Relaxed structures: amorphous Sb23Te47Se30

A learned potential made each cell by melting and quenching, and DFT then relaxed it at 0 K.

A cell of the glass, with its volume free (Sb22Se29Te45), relaxed in r2SCAN+rVV10:
96
Lattice="14.7139 0 0 0 14.7139 0 0 0 14.7139" pbc="T T T"
Se 13.338 3.031 0.076
Se 3.55 14.346 0.191
Te 0.789 8.792 0.308
Sb 4.75 1.986 0.426
Sb 14.569 13.55 0.471
Se 3.666 5.436 0.614
Te 2.934 10.69 0.608
Se 10.619 4.423 0.672
Te 10.168 12.592 0.937
Te 11.238 8.533 1.315
Te 8.228 10.549 1.633
Te 13.383 10.855 1.736
Te 2.08 2.546 1.815
Te 9.435 6.225 1.893
Sb 1.445 6.69 2.42
Sb 7.624 14.443 2.436
Sb 13.094 2.115 2.529
Te 6.02 12.098 2.5
Te 10.239 2.231 2.61
Te 7.091 3.547 2.906
Sb 5.079 5.668 2.893
Se 13.437 4.603 3.15
Se 3.33 8.277 3.259
Te 11.798 12.741 3.292
Te 0.759 10.925 3.64
Te 1.064 0.264 3.739
Te 5.517 1.284 3.679
Te 7.067 8.441 4.016
Te 11.115 7.321 4.058
Te 2.949 4.5 4.309
Te 3.42 13.607 4.291
Se 0.058 7.455 4.647
Te 9.923 0.368 4.799
Sb 9.33 9.938 4.908
Te 14.395 12.837 5.26
Te 14.176 4.469 5.638
Te 6.923 6.132 5.741
Sb 2.461 7.803 5.791
Te 7.535 12.144 5.873
Te 13.269 1.899 6.146
Se 3.233 10.387 6.114
Te 10.574 2.327 6.69
Se 12.816 9.697 6.698
Sb 5.718 9.842 6.702
Se 2.388 1.856 6.809
Te 10.384 6.429 6.852
Sb 4.173 14.664 6.893
Sb 3.842 4.172 7.247
Te 9.067 8.807 7.552
Se 11.123 12.994 7.633
Te 5.119 6.988 7.733
Sb 13.308 7.379 7.846
Te 7.871 4.061 8.192
Se 0.952 8.763 8.223
Se 7.64 0.19 8.481
Te 2.67 12.915 8.513
Se 1.803 4.962 8.569
Sb 8.693 12.553 8.569
Sb 11.678 10.707 8.825
Te 0.717 1.333 9.121
Se 11.824 4.028 9.143
Se 5.606 11.165 9.061
Se 5.675 3.196 9.187
Te 2.464 7.403 9.768
Se 14.011 11.279 9.944
Sb 10.954 1.357 10.14
Se 12.075 7.808 10.149
Te 8.361 6.085 10.274
Te 2.951 0.202 10.446
Te 6.467 9.31 10.547
Sb 7.297 0.515 11.088
Se 2.525 9.949 11.05
Te 14.014 4.125 11.304
Te 13.576 1.018 11.375
Sb 10.855 5.007 11.351
Se 5.533 13.363 11.443
Te 8.947 10.131 11.599
Te 9.659 13.752 11.616
Se 4.769 6.246 11.794
Sb 6.245 4.094 11.899
Sb 13.71 9.025 11.88
Sb 12.851 12.694 11.978
Se 9.988 2.654 12.176
Se 4.243 2.488 12.619
Te 0.803 5.898 12.746
Te 8.689 7.691 12.882
Te 4.163 9.776 12.947
Se 0.527 12.411 12.948
Se 11.812 10.435 13.037
Te 13.144 6.981 14.138
Sb 5.653 13.027 14.09
Te 0.733 1.648 14.203
Sb 5.58 6.894 14.171
Se 7.263 4.87 14.255
Se 12.226 14.23 14.389
Se 7.209 0.405 14.557

A cell of the glass, with its volume free (Sb24Se31Te49), relaxed in r2SCAN+rVV10:
104
Lattice="15.122 0 0 0 15.122 0 0 0 15.122" pbc="T T T"
Te 6.465 0.591 0.202
Te 8.747 13.982 0.192
Sb 11.933 0.805 0.356
Sb 12.163 8.061 0.848
Sb 2.381 0.159 0.958
Se 7.308 10.361 0.956
Se 14.234 1.936 1.077
Te 2.525 3.09 1.134
Te 8.559 3.494 1.175
Te 1.711 7.59 1.18
Se 14.001 10.381 1.275
Se 13.4 13.858 1.256
Sb 5.64 3.726 1.842
Sb 8.19 8.049 1.894
Te 4.867 14.423 2.053
Sb 11.905 11.884 2.246
Te 2.931 11.186 2.337
Te 12.591 5.451 2.463
Te 3.965 8.522 2.645
Se 11.268 1.755 2.753
Te 0.486 5.751 2.806
Te 8.849 13.175 2.825
Te 9.641 5.323 2.966
Te 10.647 9.053 2.98
Sb 14 0.58 3.3
Se 1.5 14.882 3.339
Se 5.572 5.853 3.367
Sb 0.443 10.085 3.386
Se 5.664 2.185 3.951
Sb 9.453 0.575 4.266
Te 2.108 2.783 4.309
Te 7.04 8.273 4.532
Se 14.718 3.068 4.648
Se 14.615 12.106 4.601
Te 5.077 11.928 5.104
Te 12.046 6.19 5.191
Te 2.797 5.331 5.49
Sb 6.667 3.962 5.576
Te 8.398 10.623 5.551
Se 11.135 14.233 5.571
Se 10.693 2.912 5.844
Te 13.961 7.991 5.925
Te 12.627 10.555 5.894
Se 3.965 0.135 6.192
Sb 2.696 12.887 6.457
Sb 12.298 1.114 6.87
Se 7.366 1.878 7.117
Te 4.471 8.451 7.13
Te 2.008 9.732 7.237
Se 0.388 14.769 7.202
Sb 2.096 1.599 7.328
Te 10.242 9.388 7.301
Te 4.49 4.245 7.364
Te 0.206 5.022 7.417
Te 8.692 5.924 7.641
Sb 6.259 11.423 7.595
Se 7.472 13.744 7.979
Sb 9.394 3.109 8.194
Te 14.136 11.108 8.57
Te 12.805 4.7 8.709
Se 12.501 13.083 8.744
Se 3.89 12.639 8.837
Sb 5.186 14.979 8.85
Se 10.926 0.627 9.022
Sb 10.171 11.958 9.434
Se 4.997 7.861 9.606
Te 1.653 5.736 9.693
Te 11.891 8.131 9.802
Se 2.571 1.041 9.932
Sb 0.144 0.058 10.02
Te 1.136 8.45 10.066
Sb 7.251 9.129 10.123
Te 7.092 4.378 10.236
Te 9.634 6.333 10.238
Sb 8.224 0.01 10.7
Te 14.127 3.072 10.654
Te 0.715 12.167 10.681
Se 10.957 10.144 11.154
Se 6.452 11.313 11.331
Te 11.567 2.268 11.486
Se 5.799 14.76 11.517
Sb 3.935 10.665 11.592
Se 9.688 13.269 11.767
Te 13.098 6.623 12.466
Se 7.292 7.951 12.46
Te 12.894 14.656 12.505
Te 6.636 2.983 12.621
Sb 4.814 7.009 12.728
Te 0.151 8.29 12.783
Te 0.185 0.901 12.874
Se 8.818 1.546 12.888
Te 14.16 12.021 12.882
Te 3.48 12.968 13.255
Te 3.056 3.099 13.415
Te 1.911 5.647 13.462
Se 3.816 9.164 13.737
Te 11.463 3.77 14.02
Sb 8.049 5.223 13.95
Sb 8.882 10.268 14.074
Te 14.127 4.724 14.3
Se 9.95 7.813 14.456
Te 1.464 11.876 14.796
Se 11.042 11.737 14.882
Se 5.919 6.289 15.044

A cell of the glass, with its volume free (Sb22Se29Te45), relaxed in r2SCAN+rVV10:
96
Lattice="14.6738 0 0 0 14.6738 0 0 0 14.6738" pbc="T T T"
Se 10.12 11.683 0.43
Te 8.586 6.301 0.5
Sb 8.829 13.975 0.741
Te 4.921 8.948 0.988
Se 4.2 14.634 1.484
Sb 2.714 2.167 1.622
Se 7.751 2.344 1.607
Te 13.164 2.78 1.568
Se 14.436 12.695 1.573
Te 12.391 7.457 1.665
Te 3.127 6.489 1.755
Te 0.825 8.646 2.326
Te 3.148 10.451 2.455
Sb 8.286 9.903 2.622
Te 13.447 10.64 2.663
Se 1.365 4.77 2.815
Te 11.815 5.02 2.929
Se 6.896 12.146 2.95
Te 11.195 14.357 3.038
Te 5.292 5.763 3.476
Sb 9.704 2.13 3.638
Te 2.32 13.539 3.552
Te 4.882 3.068 3.664
Te 0.79 1.092 4.001
Se 10.213 10.408 4.324
Se 6.818 8.626 4.419
Sb 14.373 5.969 4.475
Se 7.719 0.839 4.738
Sb 9.275 13.01 4.814
Te 8.006 4.707 4.966
Sb 5.373 11.36 5.013
Sb 2.315 3.372 5.438
Te 4.318 14.002 5.461
Te 10.031 6.483 5.585
Se 1.394 11.103 5.681
Sb 13.492 11.501 5.846
Se 14.427 3.921 6.023
Te 2.066 7.46 5.991
Se 10.993 2.581 6.212
Te 12.678 8.736 6.205
Sb 12.575 0.554 6.371
Sb 8.461 8.72 6.439
Se 3.359 5.461 6.741
Te 7.278 12.017 7.036
Sb 1.245 0.004 7.407
Sb 8.606 1.242 7.363
Te 10.708 13.311 7.404
Se 2.96 1.968 7.545
Te 7.09 3.765 7.484
Te 6.441 7.134 7.936
Te 0.005 7.98 8.008
Se 4.896 9.181 8.097
Sb 1.634 11.031 8.366
Se 13.862 11.922 8.437
Se 13.883 1.224 8.561
Te 6.301 14.549 8.666
Te 11.84 4.868 8.871
Se 2.571 13.362 9.205
Se 1.112 4.298 9.391
Te 10.281 7.301 9.466
Te 8.997 10.191 9.66
Se 10.314 1.446 9.757
Sb 6.21 10.716 9.77
Te 5.463 2.338 9.874
Te 12.545 9.086 10.418
Se 2.272 7.874 10.452
Te 3.113 5.451 10.567
Te 9.821 3.738 10.763
Sb 13.905 5.319 10.84
Te 0.29 10.524 11.323
Te 6.551 6.493 11.47
Te 10.993 12.658 11.474
Sb 8.787 0.021 11.576
Se 6.099 8.985 11.909
Te 7.17 2.826 12.018
Se 13.29 2.982 11.99
Te 0.093 13.31 12.116
Se 3.587 0.083 12.233
Se 3.688 11.174 12.207
Te 9.755 6.9 12.328
Te 9.335 10.694 12.526
Sb 1.607 3.016 12.768
Sb 3.309 8.688 12.96
Te 12.346 7.985 13.105
Te 6.821 13.094 13.499
Se 10.207 0.836 13.67
Se 0.692 5.27 13.817
Sb 2.47 12.923 13.783
Sb 5.416 0.902 13.93
Te 0.645 9.482 13.968
Te 12.637 12.669 14.009
Sb 12.85 4.545 14.068
Se 6.263 6.132 14.061
Se 3.823 3.417 14.292
Te 0.513 1.044 14.601
Te 9.252 3.472 14.55

A cell of the glass, with its volume free (Sb24Se31Te49), relaxed in r2SCAN+rVV10:
104
Lattice="15.1852 0 0 0 15.1852 0 0 0 15.1852" pbc="T T T"
Te 4.022 12.114 0.006
Te 9.942 7.819 0.316
Te 7.815 14.593 0.527
Sb 2.188 2.701 0.608
Te 1.708 8.389 0.646
Te 13.71 0.814 0.742
Se 11.109 3.615 0.894
Sb 5.147 6.09 1.815
Sb 11.132 14.335 1.779
Se 15.097 4.116 2.027
Te 7.742 1.799 2.08
Te 13.675 6.778 2.15
Te 12.825 9.574 2.204
Se 6.278 10.317 2.486
Te 7.719 5.428 2.741
Te 4.665 14.243 2.71
Se 9.403 12.454 2.762
Sb 13.286 2.597 2.942
Te 3.504 3.994 2.892
Se 1.509 11.72 2.878
Se 1.2 0.191 3.181
Sb 8.629 9.388 3.416
Se 12.865 13.421 3.575
Sb 3.529 9.596 3.668
Te 9.856 1.573 3.838
Te 1.964 6.214 3.943
Te 12.016 5.769 4.085
Te 5.4 1.176 4.469
Sb 6.409 12.083 4.547
Sb 2.542 13.558 4.522
Se 7.877 7.175 4.631
Sb 14.991 10.788 4.638
Te 4.531 7.039 4.742
Te 11.705 9.428 4.757
Sb 10.888 12.199 4.853
Te 14.794 0.966 5.042
Se 1.475 8.864 5.285
Se 4.286 11.051 5.674
Se 8.25 10.488 5.762
Te 8.248 0.028 5.862
Te 6.492 4.099 5.91
Te 1.574 2.672 6.141
Se 13.27 6.597 6.158
Se 12.428 2.76 6.557
Te 3.6 0.77 6.66
Te 0.599 12.474 6.969
Te 10.638 14.392 7.131
Te 6.093 13.683 7.351
Te 8.579 3.022 7.47
Sb 14.377 4.559 7.459
Te 4.315 4.16 7.703
Te 10.071 5.384 7.918
Se 0.761 6.849 8.161
Te 10.362 9.287 8.186
Se 4.358 6.714 8.277
Te 13.229 12.209 8.296
Sb 8.131 7.399 8.368
Sb 14.423 8.993 8.356
Te 11.452 1.504 8.566
Se 6.254 10.008 9.068
Se 2.383 0.182 9.546
Te 2.986 12.57 9.527
Te 3.684 9.752 9.709
Sb 7.023 12.462 9.709
Se 1.98 3.935 9.814
Te 12.144 7.841 9.758
Sb 15.12 0.751 9.854
Sb 6.545 4.149 10.024
Se 5.481 1.757 10.148
Te 13.726 4.494 10.228
Sb 2.588 6.41 10.217
Te 10.569 11.717 10.358
Se 8.831 15.182 10.404
Te 0.614 9.889 10.695
Te 14.005 13.496 10.662
Sb 11.039 3.797 10.923
Se 8.394 6.927 10.907
Se 4.943 13.142 11.161
Se 4.827 5.245 11.762
Sb 3.351 3.109 12.048
Te 7.023 8.863 11.991
Sb 7.111 1.027 12.116
Se 8.098 3.416 12.085
Te 14.815 7.751 12.214
Te 11.62 10.21 12.337
Sb 10.225 14.158 12.401
Se 11.928 1.774 12.463
Se 15.179 0.776 12.551
Se 11.56 5.589 12.837
Te 2.356 15.105 13.032
Se 4.041 10.621 13.095
Te 8.09 12.453 13.291
Te 3.568 8.16 13.844
Te 1.693 4.667 13.88
Se 9.428 0.805 14.228
Sb 13.062 3.209 14.378
Te 14.697 9.423 14.413
Sb 9.628 5.162 14.551
Te 7.259 7.995 14.651
Sb 10.139 11.064 14.726
Te 4.983 2.303 14.834
Se 6.074 4.619 14.907
Se 11.998 12.846 14.86
Te 1.569 13.318 15.059

A cell of the glass, with its volume free (Sb22Se29Te45), relaxed in r2SCAN+rVV10:
96
Lattice="14.6396 0 0 0 14.6396 0 0 0 14.6396" pbc="T T T"
Te 11.266 0.803 0.183
Te 11.311 9.168 0.273
Te 14.043 14.458 0.31
Te 0.476 6.511 0.374
Te 4.244 9.876 0.523
Te 7.775 3.096 0.769
Te 5.076 2.435 1.348
Te 6.733 13.297 1.314
Te 2.662 13.682 1.334
Sb 11.181 4.69 1.53
Sb 0.047 10.227 1.458
Te 1.819 2.679 1.551
Se 12.227 11.078 1.798
Te 2.33 5.398 2.066
Se 12.768 2.669 2.218
Te 12.971 6.816 2.162
Se 7.707 9.715 2.285
Sb 7.338 6.891 2.443
Sb 9.926 13.363 2.745
Te 1.759 11.723 3.164
Te 8.874 1.335 3.259
Se 4.896 7.669 3.664
Se 0.486 8.854 3.731
Te 4.754 3.91 3.878
Te 9.645 7.842 3.872
Sb 5.678 10.112 3.937
Se 12.273 13.978 3.925
Te 1.544 1.383 4.004
Sb 11.604 1.773 4.423
Te 7.579 4.521 4.454
Se 5.012 14.402 4.578
Se 14.534 4.873 4.822
Te 10.431 5.288 4.768
Se 8.712 12.3 4.861
Te 13.376 8.985 5.634
Sb 2.121 6.767 5.707
Sb 4.074 1.903 5.895
Sb 7.821 14.613 5.866
Te 14.333 2.562 6.136
Te 0.833 12.888 6.116
Se 6.788 9.7 6.276
Sb 6.403 7.079 6.392
Se 3.873 5.042 6.535
Sb 4.499 12.746 6.576
Sb 12.997 6.21 6.654
Se 3.057 9.308 6.724
Se 6.421 2.314 7.235
Sb 9.738 8.938 7.246
Te 10.276 0.507 7.427
Te 9.862 3.372 7.414
Te 10.876 12.113 7.387
Sb 0.98 10.448 7.779
Se 6.782 13.101 7.945
Se 8.487 6.796 8
Te 14.069 14.6 8.024
Te 0.758 6.735 8.204
Se 3.396 14.505 8.157
Te 12.477 3.626 8.351
Se 11.962 8.209 8.425
Se 4.741 7.155 8.715
Te 0.975 3.796 9.094
Sb 5.765 0.708 9.231
Te 8.855 10.527 9.546
Te 12.41 12.185 9.728
Te 6.309 5.307 9.771
Te 2.416 11.87 9.909
Se 4.473 3.548 10.075
Te 5.216 9.367 10.089
Te 0.918 1.019 10.165
Se 10.213 5.134 10.775
Sb 9.935 14.455 10.752
Sb 11.4 9.779 10.911
Se 8.117 1.772 10.961
Se 11.856 1.514 11.116
Se 7.464 8.883 11.131
Se 13.884 6.795 11.221
Te 1.64 9.672 11.441
Te 0.601 4.693 11.769
Te 6.308 12.616 11.891
Sb 10.162 3.042 12.402
Te 4.309 0.09 12.456
Sb 11.554 6.507 12.513
Te 14.461 13.406 12.499
Sb 4.423 3.737 12.698
Te 3.159 6.3 12.662
Te 13.891 10.466 12.685
Se 2.379 2.235 12.937
Se 9.892 10.297 13.081
Te 7.476 5.169 13.421
Se 9.916 13.737 13.368
Sb 7.116 0.236 13.493
Se 12.344 4.298 13.768
Te 2.551 11.743 13.936
Te 5.552 7.295 14.001
Sb 6.857 10.962 14.442
Se 9.148 6.722 14.592

A cell of the glass, with its volume free (Sb24Se31Te49), relaxed in r2SCAN+rVV10:
104
Lattice="15.1562 0 0 0 15.1562 0 0 0 15.1562" pbc="T T T"
Se 9.367 0.996 0.031
Te 2.899 13.085 0.209
Se 5.265 1.344 0.297
Te 6.411 4.251 0.354
Te 7.707 12.606 0.446
Se 12.092 13.133 0.472
Se 7.515 6.586 0.598
Se 15.104 10.154 0.872
Te 14.721 3.296 0.992
Te 0.721 0.703 1.093
Se 10.871 9.509 1.077
Sb 1.02 7.645 1.17
Te 13.421 6.31 1.251
Te 3.043 5.054 1.998
Te 3.56 9.125 2.147
Sb 1.803 11.502 2.254
Sb 10.346 12.293 2.338
Te 10.025 4.265 2.407
Sb 12.232 0.98 2.468
Te 7.53 2.946 2.613
Sb 12.977 9.077 2.835
Te 5.974 14.54 3.007
Te 5.103 11.916 3.117
Se 14.414 14.858 3.067
Se 4.871 6.189 3.448
Se 10.344 14.7 3.533
Te 9.087 7.856 3.776
Se 4.054 2.388 4.01
Se 14.533 5.482 4.003
Te 1.572 3.933 4.129
Te 0.469 7.837 4.111
Te 12.629 11.698 4.197
Te 8.378 10.556 4.525
Se 12.807 2.359 4.62
Se 11.468 7.742 4.731
Sb 5.796 4.248 4.956
Se 2.49 14.238 4.961
Te 10.77 3.984 5.05
Te 7.124 14.192 5.532
Te 8.755 1.425 5.556
Te 1.466 10.708 5.709
Te 8.236 6.213 5.841
Sb 3.853 12.172 5.753
Sb 3.759 0.937 6.232
Sb 10.762 10.646 6.163
Se 4.949 8.858 6.312
Se 13.931 13.689 6.846
Te 1.132 1.832 6.906
Se 13.924 7.089 6.882
Sb 2.491 8.156 6.868
Se 9.742 12.973 6.984
Te 3.812 5.077 7.073
Sb 11.992 0.105 7.444
Sb 13.83 4.543 7.471
Te 7.594 2.96 7.584
Se 13.104 10.442 8.013
Sb 12.066 8.076 8.413
Se 6.685 12.135 8.432
Te 8.585 8.703 8.453
Te 11.259 4.671 8.748
Te 5.804 5.722 8.861
Sb 5.478 8.588 8.875
Se 3.545 14.348 8.966
Sb 0.003 14.603 9.013
Se 10.749 13.531 9.052
Sb 2.315 3.078 9.206
Sb 4.173 11.839 9.174
Se 13.407 1.396 9.265
Se 2.807 8.373 9.433
Te 0.527 5.22 9.451
Sb 9.518 1.915 9.559
Te 0.046 10.74 9.701
Te 7.104 0.253 9.846
Te 8.205 10.899 10.071
Se 13.297 7.603 10.638
Te 5.401 2.323 10.924
Te 13.788 12.793 10.945
Se 1.293 1.449 11.108
Sb 11.789 5.589 11.447
Sb 3.52 0.147 11.503
Te 3.644 4.945 11.604
Se 9.297 3.185 11.756
Te 7.594 5.808 11.841
Se 13.667 3.918 12.038
Se 6.183 8.039 12.027
Te 4.62 11.587 11.958
Se 11.652 15.154 11.998
Te 2.003 10.703 12.225
Te 7.349 14.116 12.343
Se 10.323 10.94 12.729
Te 0.682 7.276 13.227
Te 0.886 13.011 13.346
Sb 7.449 1.731 13.548
Te 4.233 7.216 13.532
Te 13.556 0.478 13.714
Te 1.909 4.395 13.758
Te 13.088 7.471 13.833
Sb 10.04 13.999 13.815
Te 9.311 6.426 13.941
Te 8.229 10.32 14.14
Te 3.076 1.695 14.177
Sb 12.578 3.059 14.23
Sb 12.357 10.7 14.434
Te 4.87 9.702 14.962
